Relaxed structures from a DFT study of interstitial Cu at the 30° Shockley partial in Si (Fd-3m)

They can include metastable forms and reference structures, such as a clean host or a free molecule. Learned potentials proposed many of the starting structures, and made any amorphous part.

The defect in the dipole's cell (CuSi576, charge -1), relaxed in r2SCAN:
577
Lattice="20.5541 -18.8822 0.9265 19.5229 18.8822 -0.7957 0 0 15.3992" pbc="T T T"
Si 11.991 9.033 -0.315
Si 27.567 9.822 -0.261
Si 25.385 6.666 -0.17
Si 25.362 9.015 -0.181
Si 14.232 9.814 -0.2
Si 14.255 12.182 -0.177
Si 16.55 3.532 -0.081
Si 23.231 3.527 -0.063
Si 16.499 5.889 -0.148
Si 23.174 5.88 -0.121
Si 18.725 6.667 -0.119
Si 18.706 9.024 -0.135
Si 20.93 9.806 -0.131
Si 20.938 12.163 -0.103
Si 23.158 12.949 -0.129
Si 16.499 12.955 -0.112
Si 23.193 15.305 -0.064
Si 21.021 2.74 -0.041
Si 16.555 15.315 -0.037
Si 18.799 16.107 -0.014
Si 12.378 -0.411 0.143
Si 18.913 -0.397 0.086
Si 14.549 0.389 0.071
Si 21.118 0.386 0.068
Si 12.421 -2.779 0.268
Si 25.753 -2.734 0.258
Si 28.09 -6.653 0.405
Si 10.287 -6.037 0.436
Si 10.284 -3.728 0.438
Si 30.336 -3.44 0.447
Si 30.325 -5.83 0.505
Si 30.78 0.589 0.514
Si 8.047 -6.729 0.558
Si 5.876 -2.771 0.673
Si 32.614 -2.718 0.809
Si 5.952 -0.39 0.85
Si 3.788 0.41 0.942
Si 39.543 -0.407 1.08
Si 37.347 0.392 1.133
Si 32.844 -0.378 1.181
Si 4.063 2.765 1.164
Si 6.331 3.532 1.244
Si 6.376 5.897 1.32
Si 33.114 3.596 1.404
Si 33.128 5.934 1.467
Si 8.625 6.652 1.52
Si 30.932 2.789 1.562
Si 28.702 6.712 1.615
Si 28.687 9.05 1.639
Si 10.874 9.848 1.582
Si 9.186 -0.625 1.719
Si 10.949 2.695 1.682
Si 13.135 5.881 1.683
Si 26.508 5.885 1.741
Si 15.356 9.032 1.739
Si 13.173 3.518 1.764
Si 26.564 3.529 1.798
Si 19.843 5.88 1.814
Si 15.366 6.67 1.761
Si 22.061 6.662 1.804
Si 22.038 9.015 1.79
Si 17.589 9.81 1.786
Si 24.254 9.797 1.753
Si 24.253 12.146 1.777
Si 17.605 12.17 1.814
Si 19.835 12.954 1.831
Si 28.97 -0.36 1.939
Si 17.681 2.744 1.866
Si 24.358 2.742 1.86
Si 19.899 3.525 1.873
Si 19.885 15.311 1.902
Si 22.112 16.106 1.885
Si 15.596 -0.4 2.044
Si 22.266 -0.4 1.99
Si 11.245 0.369 2.039
Si 17.801 0.391 2.008
Si 24.468 0.387 1.958
Si 17.955 -16.119 2.098
Si 20.182 -15.322 2.08
Si 20.178 -3.536 2.116
Si 15.724 -2.755 2.13
Si 22.394 -2.753 2.123
Si 20.235 -12.964 2.151
Si 15.815 -12.164 2.198
Si 22.466 -12.178 2.169
Si 15.819 -9.814 2.227
Si 22.486 -9.818 2.198
Si 18.034 -9.029 2.192
Si 24.718 -9.036 2.246
Si 18.014 -6.675 2.181
Si 24.712 -6.673 2.224
Si 13.569 -5.908 2.244
Si 20.231 -5.891 2.172
Si 13.526 -3.554 2.194
Si 26.912 -3.511 2.219
Si 11.386 -9.07 2.349
Si 26.943 -5.877 2.301
Si 9.169 -2.885 2.329
Si 29.141 -2.692 2.302
Si 29.199 -9.847 2.404
Si 11.374 -6.731 2.372
Si 31.445 -6.651 2.468
Si 6.941 -5.956 2.501
Si 6.96 -3.618 2.547
Si 33.694 -5.894 2.663
Si 33.735 -3.527 2.738
Si 7.257 0.366 2.698
Si 36 -2.764 2.818
Cu 30.979 0.592 2.77
Si 2.719 -0.407 2.861
Si 0.531 0.398 2.913
Si 36.205 -0.402 3.034
Si 34.005 0.394 3.147
Si 7.477 2.708 3.152
Si 34.161 2.765 3.306
Si 32.025 6.694 3.417
Si 9.747 3.435 3.538
Si 29.842 3.602 3.531
Si 9.752 5.828 3.479
Si 29.804 5.938 3.516
Si 11.991 9.034 3.535
Si 11.987 6.653 3.58
Si 27.581 9.811 3.585
Si 14.318 2.737 3.731
Si 27.674 2.745 3.724
Si 16.494 5.884 3.702
Si 23.184 5.879 3.726
Si 18.721 6.665 3.73
Si 25.396 6.666 3.674
Si 18.706 9.023 3.713
Si 25.369 9.018 3.666
Si 14.229 9.819 3.651
Si 20.93 9.807 3.717
Si 14.248 12.19 3.675
Si 20.944 12.164 3.743
Si 23.167 12.95 3.717
Si 16.492 12.96 3.739
Si 27.78 0.384 3.849
Si 21.03 2.74 3.806
Si 16.544 3.526 3.77
Si 23.24 3.525 3.781
Si 16.543 15.32 3.815
Si 23.215 15.308 3.78
Si 18.784 16.108 3.839
Si 18.951 -0.397 3.925
Si 25.576 -0.392 3.902
Si 21.154 0.387 3.907
Si 21.273 -16.115 3.996
Si 16.858 -15.325 4.045
Si 23.515 -15.32 4.022
Si 19.055 -2.752 4.03
Si 12.226 -0.429 4.048
Si 14.438 0.386 3.951
Si 16.905 -12.966 4.109
Si 23.574 -12.961 4.096
Si 19.126 -12.177 4.084
Si 19.141 -9.819 4.114
Si 21.365 -9.035 4.119
Si 21.35 -6.677 4.105
Si 16.899 -5.896 4.106
Si 23.576 -5.896 4.133
Si 16.847 -3.542 4.054
Si 23.529 -3.538 4.068
Si 12.415 -2.775 4.124
Si 25.75 -2.742 4.107
Si 25.816 -12.185 4.162
Si 12.505 -9.852 4.241
Si 25.843 -9.817 4.184
Si 14.708 -9.038 4.163
Si 14.69 -6.687 4.156
Si 28.082 -9.033 4.301
Si 28.091 -6.652 4.254
Si 10.244 -5.917 4.293
Si 10.225 -3.556 4.3
Si 30.338 -3.436 4.297
Si 8.044 -6.726 4.408
Si 30.329 -5.826 4.357
Si 5.918 -2.791 4.513
Si 6.132 -0.429 4.636
Si 32.62 -2.722 4.668
Si 3.926 0.392 4.745
Si 39.476 -0.404 4.946
Si 37.277 0.395 5.004
Si 30.89 0.592 5.039
Si 4.082 2.757 5.002
Si 32.958 -0.401 5.099
Si 6.345 3.522 5.077
Si 6.384 5.891 5.161
Si 33.118 3.602 5.27
Si 33.132 5.94 5.328
Si 8.63 6.65 5.365
Si 10.874 9.849 5.433
Si 10.922 2.682 5.546
Si 30.917 2.866 5.454
Si 13.126 5.871 5.535
Si 28.711 6.689 5.478
Si 28.692 9.034 5.491
Si 13.158 3.503 5.618
Si 26.557 3.534 5.644
Si 26.507 5.887 5.594
Si 15.36 6.663 5.61
Si 22.063 6.661 5.649
Si 15.354 9.027 5.585
Si 22.037 9.014 5.637
Si 17.588 9.807 5.633
Si 24.254 9.794 5.6
Si 24.25 12.143 5.629
Si 17.685 2.744 5.711
Si 24.355 2.74 5.713
Si 19.902 3.526 5.718
Si 19.845 5.88 5.66
Si 17.608 12.167 5.658
Si 19.839 12.953 5.675
Si 19.893 15.311 5.742
Si 22.121 16.108 5.723
Si 15.628 -0.402 5.849
Si 28.928 -0.376 5.801
Si 17.823 0.391 5.828
Si 24.464 0.386 5.824
Si 20.173 -15.321 5.933
Si 22.261 -0.401 5.853
Si 17.943 -16.119 5.952
Si 20.229 -12.964 6.002
Si 22.459 -12.176 6.02
Si 22.483 -9.816 6.048
Si 18.034 -9.028 6.044
Si 18.012 -6.675 6.034
Si 20.229 -5.891 6.024
Si 13.532 -3.559 6.041
Si 20.176 -3.536 5.968
Si 15.729 -2.756 5.971
Si 22.393 -2.754 5.974
Si 11.089 0.349 5.988
Si 15.818 -12.161 6.051
Si 15.819 -9.812 6.08
Si 24.716 -9.036 6.097
Si 24.71 -6.674 6.074
Si 13.573 -5.913 6.085
Si 26.909 -3.518 6.07
Si 11.387 -9.077 6.169
Si 11.377 -6.739 6.17
Si 26.942 -5.883 6.151
Si 29.141 -2.704 6.158
Si 29.201 -9.848 6.253
Si 31.445 -6.65 6.321
Si 9.143 -2.874 6.306
Si 6.935 -5.959 6.354
Si 6.943 -3.622 6.424
Si 33.692 -5.89 6.523
Si 33.73 -3.52 6.603
Si 7.095 0.396 6.648
Si 35.998 -2.764 6.681
Si 2.772 -0.403 6.652
Si 0.576 0.398 6.714
Si 36.193 -0.405 6.946
Si 9.143 -0.622 6.96
Si 7.449 2.726 7.021
Si 33.996 0.402 7.068
Si 34.164 2.77 7.17
Si 9.745 5.833 7.332
Si 32.023 6.716 7.274
Si 9.732 3.445 7.394
Si 29.837 3.591 7.418
Si 29.813 5.934 7.4
Si 11.984 6.653 7.431
Si 11.992 9.033 7.384
Si 27.571 9.812 7.424
Si 16.499 5.888 7.549
Si 25.388 6.665 7.523
Si 25.364 9.014 7.514
Si 14.233 9.813 7.499
Si 14.258 12.18 7.52
Si 14.331 2.737 7.576
Si 27.659 2.764 7.578
Si 16.551 3.532 7.616
Si 23.232 3.526 7.629
Si 23.176 5.879 7.575
Si 18.725 6.667 7.577
Si 18.706 9.023 7.561
Si 20.93 9.806 7.565
Si 20.939 12.162 7.593
Si 23.159 12.948 7.567
Si 16.502 12.953 7.586
Si 23.195 15.305 7.632
Si 27.797 0.411 7.697
Si 21.022 2.739 7.655
Si 16.563 15.312 7.659
Si 18.806 16.106 7.685
Si 21.284 -16.116 7.837
Si 12.378 -0.412 7.841
Si 18.916 -0.398 7.781
Si 25.6 -0.395 7.759
Si 14.548 0.389 7.769
Si 21.123 0.385 7.759
Si 16.86 -15.32 7.902
Si 23.526 -15.324 7.861
Si 23.578 -12.964 7.939
Si 19.127 -12.176 7.937
Si 16.84 -3.538 7.906
Si 23.529 -3.537 7.919
Si 19.048 -2.751 7.881
Si 16.906 -12.963 7.963
Si 25.821 -12.192 8.006
Si 19.143 -9.818 7.965
Si 25.843 -9.823 8.032
Si 14.705 -9.034 8.015
Si 21.366 -9.033 7.97
Si 14.681 -6.684 8.009
Si 21.352 -6.676 7.955
Si 16.892 -5.892 7.958
Si 23.578 -5.894 7.984
Si 12.421 -2.78 7.966
Si 25.753 -2.746 7.96
Si 12.491 -9.821 8.095
Si 28.086 -6.657 8.107
Si 10.287 -6.039 8.133
Si 10.283 -3.73 8.135
Si 28.082 -9.038 8.151
Si 8.049 -6.735 8.249
Si 30.323 -5.835 8.211
Si 30.326 -3.446 8.158
Si 5.877 -2.77 8.368
Si 32.597 -2.711 8.53
Si 5.954 -0.39 8.542
Si 3.791 0.411 8.633
Si 39.57 -0.41 8.774
Si 37.385 0.394 8.827
Si 4.064 2.766 8.861
Si 6.332 3.531 8.942
Si 32.821 -0.369 8.982
Si 6.376 5.896 9.019
Si 33.116 3.603 9.132
Si 33.13 5.943 9.178
Si 8.625 6.651 9.22
Si 28.689 6.738 9.317
Si 28.68 9.07 9.336
Si 10.875 9.844 9.283
Si 9.185 -0.624 9.416
Si 10.949 2.695 9.381
Si 30.903 2.884 9.361
Si 13.136 5.88 9.382
Si 26.5 5.897 9.444
Si 15.358 9.029 9.436
Si 24.254 9.797 9.449
Si 13.173 3.517 9.463
Si 26.545 3.544 9.502
Si 19.843 5.88 9.511
Si 15.368 6.667 9.459
Si 22.061 6.662 9.5
Si 22.038 9.016 9.487
Si 17.591 9.807 9.484
Si 24.253 12.147 9.474
Si 17.61 12.165 9.511
Si 19.84 12.951 9.529
Si 17.681 2.744 9.564
Si 24.346 2.746 9.561
Si 19.899 3.526 9.57
Si 19.893 15.308 9.6
Si 22.118 16.105 9.583
Si 15.595 -0.4 9.741
Si 22.254 -0.401 9.687
Si 28.828 -0.37 9.674
Si 11.244 0.368 9.737
Si 17.8 0.391 9.703
Si 24.451 0.391 9.658
Si 17.967 -16.117 9.796
Si 20.191 -15.319 9.779
Si 20.175 -3.536 9.815
Si 15.724 -2.754 9.829
Si 22.391 -2.753 9.822
Si 20.238 -12.962 9.85
Si 15.818 -12.16 9.903
Si 22.468 -12.178 9.868
Si 15.819 -9.811 9.929
Si 22.485 -9.818 9.898
Si 18.035 -9.028 9.893
Si 24.718 -9.038 9.946
Si 18.013 -6.675 9.881
Si 24.708 -6.676 9.925
Si 13.569 -5.906 9.943
Si 20.23 -5.891 9.872
Si 13.526 -3.553 9.893
Si 26.901 -3.521 9.926
Si 11.385 -9.064 10.049
Si 26.939 -5.885 10.005
Si 9.169 -2.885 10.026
Si 29.127 -2.699 10.013
Si 30.897 0.626 9.971
Si 29.2 -9.848 10.105
Si 11.374 -6.727 10.071
Si 31.449 -6.656 10.169
Si 6.941 -5.956 10.192
Si 6.96 -3.617 10.242
Si 33.7 -5.901 10.362
Si 33.744 -3.536 10.436
Si 7.254 0.366 10.396
Si 36.015 -2.774 10.516
Si 2.738 -0.409 10.556
Si 0.557 0.398 10.606
Si 36.292 -0.418 10.734
Si 34.12 0.376 10.833
Si 7.476 2.707 10.851
Si 34.196 2.759 11.009
Si 32.025 6.713 11.123
Si 9.747 3.434 11.237
Si 9.752 5.826 11.179
Si 29.782 6.028 11.241
Si 11.993 9.03 11.235
Si 29.793 3.718 11.251
Si 11.988 6.649 11.28
Si 14.233 9.812 11.349
Si 27.571 9.831 11.281
Si 14.318 2.737 11.43
Si 27.654 2.762 11.424
Si 16.495 5.884 11.402
Si 23.178 5.883 11.426
Si 18.722 6.665 11.429
Si 25.388 6.674 11.376
Si 18.707 9.022 11.412
Si 25.365 9.025 11.366
Si 20.932 9.806 11.417
Si 14.256 12.179 11.371
Si 20.945 12.163 11.444
Si 23.168 12.949 11.417
Si 16.499 12.951 11.438
Si 21.024 2.742 11.506
Si 16.545 3.526 11.469
Si 23.233 3.53 11.483
Si 16.554 15.309 11.512
Si 23.217 15.308 11.481
Si 18.794 16.104 11.536
Si 18.944 -0.396 11.623
Si 25.517 -0.395 11.62
Si 14.439 0.387 11.65
Si 21.143 0.389 11.605
Si 27.694 0.393 11.568
Si 21.283 -16.114 11.694
Si 16.881 -15.318 11.744
Si 23.522 -15.319 11.721
Si 19.053 -2.75 11.73
Si 12.226 -0.427 11.747
Si 16.914 -12.961 11.81
Si 23.577 -12.96 11.796
Si 19.134 -12.174 11.784
Si 19.143 -9.817 11.814
Si 21.367 -9.033 11.819
Si 21.349 -6.676 11.805
Si 16.9 -5.893 11.806
Si 23.574 -5.896 11.835
Si 16.846 -3.54 11.754
Si 23.522 -3.539 11.77
Si 12.415 -2.773 11.823
Si 25.741 -2.741 11.813
Si 25.818 -12.184 11.862
Si 12.506 -9.837 11.944
Si 25.844 -9.817 11.885
Si 14.71 -9.03 11.864
Si 14.691 -6.681 11.856
Si 28.083 -9.034 12.002
Si 28.092 -6.653 11.957
Si 10.243 -5.912 11.992
Si 10.224 -3.552 12
Si 30.342 -3.443 12.001
Si 8.039 -6.711 12.105
Si 30.33 -5.833 12.056
Si 5.92 -2.793 12.213
Si 6.135 -0.431 12.339
Si 32.631 -2.73 12.359
Si 3.928 0.391 12.449
Si 30.932 0.621 12.434
Si 39.524 -0.41 12.641
Si 32.988 -0.4 12.739
Si 37.343 0.395 12.693
Si 4.083 2.756 12.703
Si 6.346 3.521 12.778
Si 6.385 5.89 12.861
Si 33.131 3.605 12.956
Si 33.136 5.944 13.025
Si 30.923 2.876 13.089
Si 8.63 6.649 13.065
Si 10.875 9.845 13.131
Si 10.922 2.681 13.247
Si 13.126 5.87 13.236
Si 28.682 6.749 13.187
Si 28.678 9.077 13.195
Si 13.158 3.502 13.318
Si 26.497 5.896 13.296
Si 15.361 6.662 13.311
Si 15.355 9.025 13.287
Si 22.036 9.015 13.339
Si 17.589 9.805 13.334
Si 24.252 9.796 13.303
Si 24.249 12.145 13.332
Si 28.989 -0.33 13.436
Si 17.684 2.745 13.413
Si 24.346 2.746 13.416
Si 19.9 3.527 13.42
Si 26.549 3.541 13.353
Si 19.844 5.881 13.362
Si 22.061 6.663 13.351
Si 17.61 12.165 13.361
Si 19.84 12.952 13.377
Si 19.894 15.31 13.445
Si 22.123 16.107 13.425
Si 15.628 -0.4 13.55
Si 17.823 0.393 13.53
Si 24.428 0.391 13.535
Si 17.964 -16.117 13.649
Si 20.188 -15.317 13.632
Si 22.236 -0.401 13.556
Si 20.237 -12.96 13.702
Si 15.822 -12.157 13.748
Si 22.466 -12.171 13.72
Si 22.487 -9.811 13.748
Si 18.036 -9.026 13.744
Si 18.012 -6.674 13.734
Si 20.229 -5.891 13.724
Si 13.533 -3.556 13.742
Si 20.174 -3.536 13.668
Si 15.729 -2.754 13.671
Si 22.388 -2.753 13.676
Si 11.089 0.349 13.689
Si 15.821 -9.808 13.779
Si 24.721 -9.028 13.797
Si 24.717 -6.664 13.775
Si 13.574 -5.908 13.785
Si 26.92 -3.494 13.77
Si 29.156 -2.67 13.849
Si 11.385 -9.066 13.871
Si 11.377 -6.73 13.871
Si 26.95 -5.865 13.851
Si 29.201 -9.85 13.953
Si 31.447 -6.654 14.02
Si 9.143 -2.874 14.007
Si 6.934 -5.957 14.058
Si 6.942 -3.62 14.127
Si 33.697 -5.902 14.215
Si 33.74 -3.537 14.293
Si 36.006 -2.77 14.369
Si 2.775 -0.404 14.36
Si 0.58 0.397 14.427
Si 7.094 0.395 14.352
Si 36.231 -0.41 14.598
Si 9.143 -0.622 14.664
Si 34.049 0.39 14.714
Si 7.448 2.725 14.722
Si 34.176 2.763 14.855
Si 9.745 5.833 15.033
Si 32.021 6.72 14.966
Si 9.732 3.444 15.094
Si 29.844 3.61 15.076
Si 29.806 5.952 15.064
Si 11.983 6.653 15.131
Si 14.331 2.737 15.277
Si 27.676 2.752 15.266
Si 25.598 -0.385 15.442
Si 27.819 0.393 15.374
Si 21.286 -16.116 15.541
Si 16.868 -15.321 15.592
Si 23.527 -15.324 15.563
Si 23.579 -12.963 15.64
Si 19.13 -12.175 15.635
Si 16.84 -3.537 15.606
Si 23.533 -3.533 15.617
Si 19.047 -2.751 15.582
Si 16.909 -12.963 15.659
Si 25.822 -12.191 15.706
Si 19.144 -9.818 15.664
Si 25.845 -9.821 15.732
Si 14.706 -9.032 15.714
Si 21.368 -9.032 15.67
Si 14.682 -6.683 15.708
Si 21.354 -6.674 15.654
Si 16.892 -5.891 15.658
Si 23.579 -5.891 15.683
Si 12.493 -9.818 15.791
Si 28.083 -9.035 15.849
